Relaxed structures from a DFT study of the hcp Ru(0001) / 4 atomic planes of rock-salt TiN(001) / hcp Ru(0001) junction

They can include metastable forms and reference structures, such as a clean host or a free molecule. Learned potentials proposed many of the starting structures, and made any amorphous part.

One of the parted halves (Ru80), relaxed in r2SCAN with the first 32 atoms held:
80
Lattice="9.6549 0 0 2.9465 10.3986 0 0 0 41" pbc="T T F"
Ru 1.206 0.257 32.283
Ru 3.803 0.907 32.283
Ru 6.401 1.557 32.283
Ru 8.999 2.206 32.283
Ru 1.942 2.856 32.283
Ru 4.54 3.506 32.283
Ru 7.138 4.156 32.283
Ru 9.736 4.806 32.283
Ru 2.679 5.456 32.283
Ru 5.277 6.106 32.283
Ru 7.875 6.756 32.283
Ru 10.472 7.406 32.283
Ru 3.415 8.056 32.283
Ru 6.013 8.706 32.283
Ru 8.611 9.355 32.283
Ru 11.209 10.005 32.283
Ru 5.292 0.47 34.419
Ru 7.89 1.12 34.419
Ru 0.833 1.77 34.419
Ru 3.431 2.42 34.419
Ru 6.028 3.07 34.419
Ru 8.626 3.719 34.419
Ru 1.569 4.369 34.419
Ru 4.167 5.019 34.419
Ru 6.765 5.669 34.419
Ru 9.363 6.319 34.419
Ru 2.306 6.969 34.419
Ru 4.904 7.619 34.419
Ru 7.502 8.269 34.419
Ru 10.1 8.919 34.419
Ru 3.042 9.569 34.419
Ru 5.64 10.219 34.419
Ru 5.295 0.466 25.938
Ru 7.892 1.116 25.938
Ru 0.835 1.767 25.938
Ru 3.434 2.416 25.938
Ru 6.032 3.066 25.938
Ru 8.629 3.717 25.937
Ru 1.573 4.365 25.938
Ru 4.169 5.017 25.938
Ru 6.767 5.666 25.938
Ru 9.366 6.315 25.938
Ru 2.309 6.966 25.938
Ru 4.908 7.616 25.938
Ru 7.505 8.266 25.938
Ru 10.102 8.916 25.938
Ru 3.046 9.564 25.938
Ru 5.642 10.215 25.938
Ru 1.206 0.255 27.994
Ru 3.804 0.906 27.995
Ru 6.402 1.555 27.994
Ru 9 2.206 27.994
Ru 1.943 2.855 27.993
Ru 4.541 3.506 27.994
Ru 7.138 4.155 27.994
Ru 9.736 4.805 27.994
Ru 2.679 5.455 27.994
Ru 5.277 6.105 27.995
Ru 7.875 6.754 27.993
Ru 10.473 7.405 27.994
Ru 3.416 8.054 27.993
Ru 6.014 8.705 27.994
Ru 8.612 9.354 27.995
Ru 11.209 10.004 27.994
Ru 5.292 0.469 30.147
Ru 7.89 1.118 30.147
Ru 0.833 1.768 30.147
Ru 3.431 2.418 30.146
Ru 6.028 3.068 30.146
Ru 8.627 3.718 30.146
Ru 1.569 4.368 30.147
Ru 4.167 5.018 30.147
Ru 6.765 5.668 30.146
Ru 9.363 6.317 30.147
Ru 2.306 6.967 30.147
Ru 4.904 7.618 30.147
Ru 7.502 8.267 30.147
Ru 10.1 8.917 30.146
Ru 3.043 9.567 30.146
Ru 5.641 10.217 30.147
